Relaxed crystal structures

CuAu5 (Imm2), relaxed in r2SCAN:
{"group": "Imm2", "cell": {"a": 2.834, "b": 14.954, "c": 4.838}, "sites": [["Cu", "2a", 0, 0, 0], ["Au", "2b", 0, 0.5, -0.0131], ["Au", "4d", 0, 0.1646, 0.3658], ["Au", "4d", 0, 0.351, 0.3694]]}

CuZn2O3 (Imm2), relaxed in r2SCAN:
{"group": "Imm2", "cell": {"a": 3.481, "b": 10.406, "c": 3.712}, "sites": [["Zn", "4d", 0, 0.3382, 0], ["Cu", "2a", 0, 0, 0.0147], ["O", "4d", 0, 0.1693, 0.2395], ["O", "2b", 0, 0.5, 0.2885]]}

Cu2PtI3 (Imm2), relaxed in r2SCAN:
{"group": "Imm2", "cell": {"a": 4.19, "b": 12.805, "c": 6.172}, "sites": [["Cu", "4d", 0, 0.3316, 0], ["Pt", "2a", 0, 0, -0.0234], ["I", "4d", 0, 0.1691, 0.2515], ["I", "2b", 0, 0.5, 0.2304]]}

Cu2IBr3 (Imm2), relaxed in r2SCAN:
{"group": "Imm2", "cell": {"a": 3.686, "b": 7.516, "c": 13.44}, "sites": [["Cu", "4d", 0, 0.2595, 0], ["Br", "4d", 0, 0.2499, 0.6111], ["I", "2a", 0, 0, -0.1227], ["Br", "2b", 0, 0.5, -0.1137]]}

Ag2CuSeBr2 (Imm2), relaxed in r2SCAN:
{"group": "Imm2", "cell": {"a": 3.764, "b": 12.045, "c": 6.761}, "sites": [["Ag", "4d", 0, 0.3647, 0], ["Cu", "2a", 0, 0, -0.0115], ["Br", "4d", 0, 0.1628, 0.2101], ["Se", "2b", 0, 0.5, 0.285]]}

Cu3SCl2 (Imm2), relaxed in r2SCAN:
{"group": "Imm2", "cell": {"a": 3.611, "b": 11.388, "c": 5.506}, "sites": [["Cu", "4d", 0, 0.3481, 0], ["Cu", "2a", 0, 0, -0.0364], ["Cl", "4d", 0, 0.1696, 0.2286], ["S", "2b", 0, 0.5, 0.2367]]}

Cu3OCl2 (Imm2), relaxed in r2SCAN:
{"group": "Imm2", "cell": {"a": 3.573, "b": 11.121, "c": 4.927}, "sites": [["Cu", "4d", 0, 0.353, 0], ["Cu", "2a", 0, 0, -0.1913], ["Cl", "4d", 0, 0.1609, 0.17], ["O", "2b", 0, 0.5, 0.1977]]}

Cu3SeI2 (Imm2), relaxed in r2SCAN:
{"group": "Imm2", "cell": {"a": 4.084, "b": 12.443, "c": 5.857}, "sites": [["Cu", "4d", 0, 0.3481, 0], ["Cu", "2a", 0, 0, -0.0694], ["I", "4d", 0, 0.1647, 0.2224], ["Se", "2b", 0, 0.5, 0.2302]]}

Cu3SeCl2 (Imm2), relaxed in r2SCAN:
{"group": "Imm2", "cell": {"a": 3.651, "b": 11.592, "c": 5.623}, "sites": [["Cu", "4d", 0, 0.3406, 0], ["Cu", "2a", 0, 0, -0.0025], ["Cl", "4d", 0, 0.171, 0.2373], ["Se", "2b", 0, 0.5, 0.2429]]}
